Relaxed surfaces of TmSiO (R-3m)

Miller indices refer to the conventional cell with roughly a = 3.7 Å, c = 24.6 Å. A slab's termination, or an adsorbate's site, needn't be the most stable one. Unless it was free, the lattice is the bulk crystal's, which may come from another functional.

A (0001) slab (4 O, 4 Si and 4 Tm atoms), relaxed in r2SCAN:
12
Lattice="3.7278 0 0 -1.8639 3.2284 0 0 0 29.9368" pbc="T T F"
O 0 0 7.678
Tm 1.864 1.076 8.218
Si 0 2.152 10.395
Si 1.864 1.076 11.374
Tm 0 2.152 13.578
O 0 0 14.108
O 0 2.152 15.829
Tm 0 0 16.359
Si 1.864 1.076 18.562
Si 0 0 19.542
Tm 1.864 1.076 21.719
O 0 2.152 22.259

A (01-12) slab (10 O, 10 Si and 10 Tm atoms), relaxed in r2SCAN:
30
Lattice="3.7278 0 0 0 8.4573 0 0 0 29.2671" pbc="T T F"
Si 1.864 2.634 7.623
O 0 6.613 7.828
Tm 0 0.262 8.351
Tm 1.864 5.807 8.521
Si 0 3.245 8.905
O 1.864 7.997 9.222
O 1.864 5.701 10.743
Si 0 1.897 10.873
Tm 1.864 7.892 11.379
Tm 0 4.922 11.649
Si 1.864 2.518 12.165
O 0 7.099 12.254
O 0 4.889 13.88
Si 1.864 1.015 13.994
Tm 0 7.057 14.476
Tm 1.864 4.106 14.791
Si 0 1.691 15.273
O 1.864 6.274 15.387
O 1.864 4.064 17.013
Si 0 0.188 17.102
Tm 1.864 6.242 17.618
Tm 0 3.271 17.888
Si 1.864 0.809 18.394
O 0 5.462 18.524
O 0 3.166 20.045
Si 1.864 7.919 20.362
Tm 0 5.356 20.746
Tm 1.864 2.445 20.916
O 1.864 4.55 21.439
Si 0 0.072 21.644

A (01-15) slab (20 O, 20 Si and 20 Tm atoms), relaxed in r2SCAN:
60
Lattice="7.4557 0 0 1.8639 9.79 0 0 0 27.9332" pbc="T T F"
O 1.846 3.22 7.824
O 5.61 3.212 7.847
Si 4.438 9.431 7.901
Si 6.745 9.427 7.892
Tm 7.457 2.239 8.264
Tm 3.727 2.28 8.316
Tm 1.856 5.013 9
Tm 5.599 5.005 9.043
Si 3.777 7.459 9.004
Si 7.407 7.458 9.008
O 7.467 4.022 9.601
O 3.716 4.087 9.623
O 7.455 1.36 10.26
O 3.728 1.483 10.414
Si 1.865 7.748 10.465
Si 5.591 7.657 10.544
Tm 1.885 0.352 10.915
Tm 5.57 0.353 10.915
Tm 7.454 3.25 11.626
Tm 3.728 3.276 11.653
Si 1.858 5.76 11.845
Si 5.597 5.712 11.895
O 1.837 2.218 12.203
O 5.618 2.211 12.208
O 3.732 9.402 12.999
O 7.452 9.402 13.002
Si 3.726 5.932 13.297
Si 7.458 5.932 13.305
Tm 1.861 8.374 13.6
Tm 5.595 8.367 13.606
Tm 1.861 1.489 14.28
Tm 5.595 1.482 14.286
Si 3.73 3.925 14.589
Si 7.454 3.924 14.581
O 3.724 0.455 14.887
O 7.46 0.455 14.884
O 1.838 7.646 15.678
O 5.618 7.638 15.683
Si 1.858 4.145 15.991
Si 5.598 4.096 16.04
Tm 3.728 6.58 16.232
Tm 7.457 6.606 16.26
Tm 1.886 9.504 16.971
Tm 5.571 9.505 16.971
Si 1.864 2.199 17.342
Si 5.591 2.108 17.421
O 3.728 8.374 17.472
O 7.457 8.496 17.626
O 3.739 5.77 18.262
O 7.445 5.834 18.285
Tm 1.857 4.852 18.843
Si 3.678 2.397 18.881
Si 7.505 2.398 18.877
Tm 5.6 4.843 18.886
Tm 3.729 7.576 19.57
Tm 7.454 7.618 19.622
Si 0.71 0.43 19.993
Si 3.018 0.425 19.985
O 1.846 6.644 20.039
O 5.609 6.637 20.062
